Relaxed structures: Pm-3m BaSnO3(100) on Fd-3m Ge(110)

4 cells of BaSnO3(100) on 3 of Ge(110), with [011] along [001]; the film is strained by +2.9% and −3.0% in the plane and +0.3% along its normal. The learned potential PET-MAD placed the film on the substrate, for up to three pairs of terminations. DFT then relaxed up to 6 Å on each side of the interface, with the rest of the substrate held and the rest of the film rigid, and the same atoms of each slab alone.

The interface (20 Ba, 66 Ge, 6 H, 60 O and 20 Sn atoms), relaxed in r2SCAN+rVV10:
172
Lattice="0 5.658 0 -12.0024 0 0 0 0 56" pbc="T T F"
H -11.991 1.942 6.843
H -7.991 1.942 6.843
H -3.99 1.942 6.843
H -10.001 5.136 6.839
H -6 5.136 6.839
H -1.999 5.136 6.839
Ge -11.999 2.852 8.084
Ge -7.998 2.852 8.084
Ge -3.997 2.852 8.084
Ge -9.998 4.229 8.084
Ge -5.997 4.229 8.084
Ge -1.997 4.229 8.084
Ge -9.998 0.001 10.056
Ge -5.998 0.001 10.056
Ge -1.997 0.001 10.056
Ge -11.998 1.418 10.055
Ge -7.998 1.418 10.055
Ge -3.997 1.418 10.055
Ge -12.001 2.829 12.058
Ge -8 2.829 12.058
Ge -3.999 2.829 12.058
Ge -9.999 4.246 12.058
Ge -5.999 4.246 12.058
Ge -1.998 4.246 12.058
Ge -10.002 0 14.059
Ge -6.001 0 14.059
Ge -2 0 14.059
Ge -8.002 1.415 14.059
Ge -4.001 1.415 14.059
Ge 0 1.415 14.059
Ge -8.002 2.829 16.059
Ge -4.001 2.829 16.059
Ge 0 2.829 16.059
Ge -10.002 4.244 16.059
Ge -6.001 4.244 16.059
Ge -2 4.244 16.059
Ge -10.002 0 18.06
Ge -6.001 0 18.06
Ge -2 0 18.06
Ge -8.002 1.415 18.06
Ge -4.001 1.415 18.06
Ge 0 1.415 18.06
Ge -8.002 2.829 20.06
Ge -4.001 2.829 20.06
Ge 0 2.829 20.06
Ge -10.002 4.244 20.06
Ge -6.001 4.244 20.06
Ge -2 4.244 20.06
Ge -10.002 0 22.061
Ge -6.001 0 22.061
Ge -2 0 22.061
Ge -8.002 1.415 22.061
Ge -4.001 1.415 22.061
Ge 0 1.415 22.061
Ge -7.997 2.849 24.038
Ge -4.005 2.849 24.039
Ge -6.001 4.255 24.048
Ge 0 2.812 24.089
Ge -10.011 4.237 24.079
Ge -1.992 4.237 24.079
Ge -7.994 1.418 26.001
Ge -4.009 1.418 26.002
Ge -6.002 5.655 26.044
Ge -9.961 0.024 26.075
Ge -2.041 0.023 26.074
Ge 0 1.358 26.09
Ge 0 3.001 27.893
Ge -7.943 2.802 27.999
Ge -4.06 2.803 28
Ge -9.948 4.231 28.057
Ge -2.055 4.231 28.056
Ge -6.002 4.305 28.082
O -7.882 1.75 29.465
O -4.122 1.754 29.469
O -10.249 4.956 29.733
O -1.754 4.957 29.732
Sn 0 3.148 30.545
Sn -9 0.612 30.647
Sn -3.002 0.612 30.647
Sn -6.001 3.65 30.68
O -10.434 1.965 31.018
O -1.568 1.965 31.018
O -7.571 4.942 31.073
O -4.432 4.942 31.072
O 0 3.705 32.564
O -8.998 0.67 32.772
O -3.006 0.67 32.772
O -6.001 3.366 32.847
Ba -8.987 3.485 32.842
Ba -3.015 3.485 32.841
Ba -6.001 0.63 32.877
Ba 0 0.686 32.862
O -10.541 2.072 34.805
O -1.461 2.072 34.805
Sn 0 3.508 34.845
O -10.496 4.894 34.828
O -1.506 4.894 34.828
Sn -9.001 0.666 34.858
Sn -3.002 0.666 34.858
O -7.542 2.095 34.886
O -4.46 2.095 34.886
Sn -6.001 3.486 34.88
O -7.499 4.923 34.859
O -4.504 4.923 34.859
O -9.002 0.668 36.927
Ba -6.001 0.668 36.927
O -3.001 0.668 36.927
Ba 0 0.668 36.927
Ba -9.002 3.497 36.927
O -6.001 3.497 36.927
Ba -3.001 3.497 36.927
O 0 3.497 36.927
Sn -9.002 0.668 38.994
Sn -3.001 0.668 38.994
O -10.502 2.083 38.994
O -7.502 2.083 38.994
O -4.501 2.083 38.994
O -1.5 2.083 38.994
Sn -6.001 3.497 38.994
Sn 0 3.497 38.994
O -10.502 4.912 38.994
O -7.502 4.912 38.994
O -4.501 4.912 38.994
O -1.5 4.912 38.994
O -9.002 0.668 41.062
Ba -6.001 0.668 41.062
O -3.001 0.668 41.062
Ba 0 0.668 41.062
Ba -9.002 3.497 41.062
O -6.001 3.497 41.062
Ba -3.001 3.497 41.062
O 0 3.497 41.062
Sn -9.002 0.668 43.129
Sn -3.001 0.668 43.129
O -10.502 2.083 43.129
O -7.502 2.083 43.129
O -4.501 2.083 43.129
O -1.5 2.083 43.129
Sn -6.001 3.497 43.129
Sn 0 3.497 43.129
O -10.502 4.912 43.129
O -7.502 4.912 43.129
O -4.501 4.912 43.129
O -1.5 4.912 43.129
O -9.001 0.667 45.193
Ba -6.003 0.667 45.164
O -3 0.667 45.193
Ba -0.001 0.667 45.164
Ba -9.003 3.496 45.164
O -6.001 3.496 45.193
Ba -3.002 3.496 45.164
O 0.001 3.496 45.193
O -10.502 2.08 47.243
O -7.5 2.081 47.244
O -4.501 2.08 47.243
O -1.499 2.081 47.244
O -10.5 4.91 47.244
O -7.502 4.909 47.243
O -4.499 4.91 47.244
O -1.5 4.909 47.243
Sn -9 0.667 47.265
Sn -2.999 0.667 47.265
Sn -12.001 3.496 47.265
Sn -6 3.496 47.265
Ba -11.999 0.667 49.185
Ba -5.998 0.667 49.185
Ba -8.999 3.496 49.185
Ba -2.998 3.496 49.185
O -9.002 0.664 49.306
O -3 0.664 49.306
O -6.001 3.494 49.306
O 0 3.494 49.306

The strained slab of Pm-3m BaSnO3(100) alone (20 Ba, 60 O and 20 Sn atoms), relaxed in r2SCAN+rVV10:
100
Lattice="0 5.658 0 -12.0024 0 0 0 0 32" pbc="T T F"
O -10.497 2.119 6.739
O -7.496 2.119 6.739
O -4.496 2.119 6.739
O -1.495 2.119 6.739
O -10.497 4.948 6.739
O -7.497 4.948 6.739
O -4.496 4.948 6.739
O -1.496 4.948 6.739
Sn -8.997 0.704 6.753
Sn -2.996 0.704 6.753
Sn -11.998 3.533 6.753
Sn -5.996 3.533 6.753
Ba -11.998 0.705 8.731
Ba -5.996 0.705 8.731
Ba -8.997 3.534 8.731
Ba -2.996 3.534 8.731
O -8.997 0.705 8.774
O -2.996 0.705 8.774
O -11.998 3.534 8.774
O -5.996 3.534 8.774
Sn -8.997 0.705 10.839
Sn -2.996 0.705 10.839
O -10.498 2.119 10.831
O -7.497 2.119 10.831
O -4.496 2.119 10.831
O -1.496 2.119 10.831
Sn -11.998 3.534 10.839
Sn -5.997 3.534 10.839
O -10.498 4.948 10.831
O -7.497 4.949 10.831
O -4.496 4.948 10.831
O -1.496 4.949 10.831
Ba -11.998 0.706 12.894
O -8.998 0.706 12.894
Ba -5.997 0.706 12.894
O -2.996 0.706 12.894
O -11.998 3.535 12.894
Ba -8.998 3.535 12.894
O -5.997 3.535 12.894
Ba -2.996 3.535 12.894
Sn -8.998 0.706 14.962
Sn -2.996 0.706 14.962
O -10.498 2.12 14.962
O -7.497 2.12 14.962
O -4.497 2.12 14.962
O -1.496 2.12 14.962
Sn -11.998 3.535 14.962
Sn -5.997 3.535 14.962
O -10.498 4.949 14.962
O -7.497 4.949 14.962
O -4.497 4.949 14.962
O -1.496 4.949 14.962
Ba -11.998 0.706 17.029
O -8.998 0.706 17.029
Ba -5.997 0.706 17.029
O -2.996 0.706 17.029
O -11.998 3.535 17.029
Ba -8.998 3.535 17.029
O -5.997 3.535 17.029
Ba -2.996 3.535 17.029
Sn -8.998 0.706 19.096
Sn -2.996 0.706 19.096
O -10.498 2.12 19.096
O -7.497 2.12 19.096
O -4.497 2.12 19.096
O -1.496 2.12 19.096
Sn -11.998 3.535 19.096
Sn -5.997 3.535 19.096
O -10.498 4.949 19.096
O -7.497 4.949 19.096
O -4.497 4.949 19.096
O -1.496 4.949 19.096
Ba -12 0.705 21.132
Ba -5.998 0.705 21.132
Ba -8.999 3.534 21.132
Ba -2.998 3.534 21.132
O -8.997 0.705 21.161
O -2.996 0.705 21.161
O -11.998 3.534 21.161
O -5.996 3.534 21.161
Sn -8.996 0.705 23.233
Sn -2.995 0.705 23.233
O -10.498 2.118 23.211
O -7.496 2.118 23.212
O -4.497 2.118 23.211
O -1.494 2.118 23.212
Sn -11.997 3.534 23.233
Sn -5.995 3.534 23.233
O -10.496 4.947 23.212
O -7.497 4.947 23.211
O -4.495 4.947 23.212
O -1.496 4.947 23.211
Ba -11.995 0.704 25.152
Ba -5.994 0.704 25.152
Ba -8.995 3.533 25.152
Ba -2.994 3.533 25.152
O -8.997 0.702 25.274
O -2.996 0.702 25.274
O -11.998 3.531 25.274
O -5.997 3.531 25.274

The interface (20 Ba, 66 Ge, 6 H, 60 O and 20 Sn atoms), relaxed in r2SCAN+rVV10:
172
Lattice="0 5.658 0 -12.0024 0 0 0 0 56" pbc="T T F"
H -11.991 1.942 6.614
H -7.991 1.942 6.614
H -3.99 1.942 6.614
H -10.001 5.136 6.611
H -6 5.136 6.611
H -1.999 5.136 6.611
Ge -11.999 2.852 7.856
Ge -7.998 2.852 7.856
Ge -3.997 2.852 7.856
Ge -9.998 4.229 7.856
Ge -5.997 4.229 7.856
Ge -1.997 4.229 7.856
Ge -9.998 0.001 9.828
Ge -5.998 0.001 9.828
Ge -1.997 0.001 9.828
Ge -11.998 1.418 9.827
Ge -7.998 1.418 9.827
Ge -3.997 1.418 9.827
Ge -12.001 2.829 11.83
Ge -8 2.829 11.83
Ge -3.999 2.829 11.83
Ge -9.999 4.246 11.83
Ge -5.999 4.246 11.83
Ge -1.998 4.246 11.83
Ge -10.002 0 13.831
Ge -6.001 0 13.831
Ge -2 0 13.831
Ge -8.002 1.415 13.831
Ge -4.001 1.415 13.831
Ge 0 1.415 13.831
Ge -8.002 2.829 15.831
Ge -4.001 2.829 15.831
Ge 0 2.829 15.831
Ge -10.002 4.244 15.831
Ge -6.001 4.244 15.831
Ge -2 4.244 15.831
Ge -10.002 0 17.831
Ge -6.001 0 17.831
Ge -2 0 17.831
Ge -8.002 1.415 17.831
Ge -4.001 1.415 17.831
Ge 0 1.415 17.831
Ge -8.002 2.829 19.832
Ge -4.001 2.829 19.832
Ge 0 2.829 19.832
Ge -10.002 4.244 19.832
Ge -6.001 4.244 19.832
Ge -2 4.244 19.832
Ge -10.002 0 21.832
Ge -6.001 0 21.832
Ge -2 0 21.832
Ge -8.002 1.415 21.832
Ge -4.001 1.415 21.832
Ge 0 1.415 21.832
Ge -11.986 2.832 23.817
Ge -8.015 2.911 23.791
Ge -5.985 4.24 23.816
Ge -2.014 4.161 23.791
Ge -4.014 2.697 23.927
Ge -10.015 4.375 23.927
Ge -0.189 1.545 25.898
Ge -7.888 1.696 25.892
Ge -1.886 5.375 25.892
Ge -6.19 5.526 25.898
Ge -9.995 0.311 25.954
Ge -3.994 1.103 25.954
Ge -1.223 3.338 27.418
Ge -7.224 3.732 27.417
Ge -3.396 2.125 28.07
Ge -9.398 4.943 28.068
Ge -11.065 3.208 28.798
Ge -5.063 3.862 28.798
O -11.285 3.523 30.683
O -5.284 3.548 30.683
Ba -11.187 0.633 30.86
O -8.015 0.743 30.85
O -2.014 0.669 30.851
Ba -5.185 0.78 30.861
Ba -8.12 3.516 30.86
Ba -2.119 3.555 30.86
Sn -8.136 0.704 32.831
Sn -2.135 0.708 32.832
O -9.683 2.109 32.796
O -3.656 2.154 32.78
O -9.659 4.918 32.779
O -3.683 4.962 32.796
O -6.613 2.144 32.907
O -0.623 2.131 32.897
Sn -11.145 3.518 32.887
Sn -5.144 3.553 32.887
O -6.625 4.938 32.897
O -0.613 4.924 32.907
Ba -11.135 0.7 34.944
O -8.181 0.704 34.893
Ba -5.134 0.712 34.944
O -2.18 0.708 34.894
O -11.094 3.53 34.937
Ba -8.143 3.534 34.944
O -5.093 3.54 34.937
Ba -2.142 3.536 34.944
Sn -8.138 0.706 36.982
Sn -2.137 0.706 36.982
O -9.638 2.12 36.982
O -6.638 2.12 36.982
O -3.637 2.12 36.982
O -0.636 2.12 36.982
Sn -11.139 3.535 36.982
Sn -5.137 3.535 36.982
O -9.638 4.949 36.982
O -6.638 4.949 36.982
O -3.637 4.949 36.982
O -0.636 4.949 36.982
Ba -11.139 0.706 39.049
O -8.138 0.706 39.049
Ba -5.137 0.706 39.049
O -2.137 0.706 39.049
O -11.139 3.535 39.049
Ba -8.138 3.535 39.049
O -5.137 3.535 39.049
Ba -2.137 3.535 39.049
Sn -8.138 0.706 41.117
Sn -2.137 0.706 41.117
O -9.638 2.12 41.117
O -6.638 2.12 41.117
O -3.637 2.12 41.117
O -0.636 2.12 41.117
Sn -11.139 3.535 41.117
Sn -5.137 3.535 41.117
O -9.638 4.949 41.117
O -6.638 4.949 41.117
O -3.637 4.949 41.117
O -0.636 4.949 41.117
Ba -11.139 0.706 43.184
O -8.138 0.706 43.184
Ba -5.137 0.706 43.184
O -2.137 0.706 43.184
O -11.139 3.535 43.184
Ba -8.138 3.535 43.184
O -5.137 3.535 43.184
Ba -2.137 3.535 43.184
Sn -8.138 0.705 45.24
Sn -2.136 0.705 45.24
O -9.639 2.12 45.244
O -6.636 2.118 45.244
O -3.638 2.12 45.244
O -0.635 2.118 45.244
Sn -11.138 3.534 45.24
Sn -5.137 3.534 45.24
O -9.636 4.947 45.244
O -6.638 4.949 45.244
O -3.635 4.947 45.244
O -0.637 4.949 45.244
O -8.136 0.703 47.304
O -2.135 0.703 47.304
O -11.137 3.532 47.304
O -5.136 3.532 47.304
Ba -11.139 0.704 47.356
Ba -5.138 0.704 47.356
Ba -8.139 3.533 47.356
Ba -2.137 3.533 47.356
Sn -8.137 0.705 49.334
Sn -2.135 0.705 49.334
O -9.639 2.117 49.349
O -3.638 2.117 49.349
Sn -11.137 3.534 49.334
Sn -5.136 3.534 49.334
O -6.638 4.946 49.349
O -0.637 4.946 49.349
O -6.634 2.117 49.351
O -0.632 2.117 49.351
O -9.634 4.946 49.351
O -3.633 4.946 49.351

The strained slab of Pm-3m BaSnO3(100) alone (20 Ba, 60 O and 20 Sn atoms), relaxed in r2SCAN+rVV10:
100
Lattice="0 5.658 0 -12.0024 0 0 0 0 32" pbc="T T F"
O -8.144 0.706 6.728
O -2.142 0.706 6.728
O -11.144 3.535 6.728
O -5.143 3.535 6.728
Ba -11.145 0.706 6.856
Ba -5.144 0.706 6.856
Ba -8.144 3.535 6.856
Ba -2.143 3.535 6.856
Sn -8.144 0.706 8.765
Sn -2.143 0.706 8.765
O -9.645 2.12 8.793
O -6.644 2.12 8.793
O -3.643 2.12 8.793
O -0.642 2.12 8.793
Sn -11.145 3.535 8.765
Sn -5.144 3.535 8.765
O -9.644 4.949 8.793
O -6.644 4.949 8.793
O -3.643 4.949 8.793
O -0.643 4.949 8.793
O -8.144 0.706 10.844
O -2.143 0.706 10.844
O -11.145 3.535 10.844
O -5.144 3.535 10.844
Ba -11.145 0.706 10.864
Ba -5.144 0.706 10.864
Ba -8.145 3.535 10.864
Ba -2.143 3.535 10.864
Sn -8.145 0.707 12.904
Sn -2.143 0.707 12.904
O -9.645 2.121 12.904
O -6.644 2.121 12.904
O -3.644 2.121 12.904
O -0.643 2.121 12.904
Sn -11.145 3.536 12.904
Sn -5.144 3.536 12.904
O -9.645 4.95 12.904
O -6.644 4.95 12.904
O -3.644 4.95 12.904
O -0.643 4.95 12.904
Ba -11.145 0.707 14.972
O -8.145 0.707 14.972
Ba -5.144 0.707 14.972
O -2.143 0.707 14.972
O -11.145 3.536 14.972
Ba -8.145 3.536 14.972
O -5.144 3.536 14.972
Ba -2.143 3.536 14.972
Sn -8.145 0.707 17.039
Sn -2.143 0.707 17.039
O -9.645 2.121 17.039
O -6.644 2.121 17.039
O -3.644 2.121 17.039
O -0.643 2.121 17.039
Sn -11.145 3.536 17.039
Sn -5.144 3.536 17.039
O -9.645 4.95 17.039
O -6.644 4.95 17.039
O -3.644 4.95 17.039
O -0.643 4.95 17.039
Ba -11.145 0.707 19.106
O -8.145 0.707 19.106
Ba -5.144 0.707 19.106
O -2.143 0.707 19.106
O -11.145 3.536 19.106
Ba -8.145 3.536 19.106
O -5.144 3.536 19.106
Ba -2.143 3.536 19.106
Sn -8.144 0.706 21.163
Sn -2.143 0.706 21.163
O -9.645 2.121 21.166
O -6.642 2.119 21.166
O -3.644 2.121 21.166
O -0.641 2.119 21.166
Sn -11.145 3.535 21.163
Sn -5.144 3.535 21.163
O -9.643 4.948 21.166
O -3.642 4.948 21.166
O -6.645 4.95 21.166
O -0.644 4.95 21.166
O -8.143 0.704 23.227
O -2.142 0.704 23.227
O -11.143 3.533 23.227
O -5.142 3.533 23.227
Ba -11.146 0.705 23.278
Ba -5.144 0.705 23.278
Ba -8.145 3.534 23.278
Ba -2.144 3.534 23.278
Sn -8.143 0.705 25.256
Sn -2.142 0.705 25.256
O -9.645 2.118 25.271
O -6.64 2.118 25.273
O -3.644 2.118 25.271
O -0.639 2.118 25.273
Sn -11.144 3.534 25.256
Sn -5.143 3.534 25.256
O -9.641 4.947 25.273
O -6.645 4.947 25.271
O -3.64 4.947 25.273
O -0.644 4.947 25.271
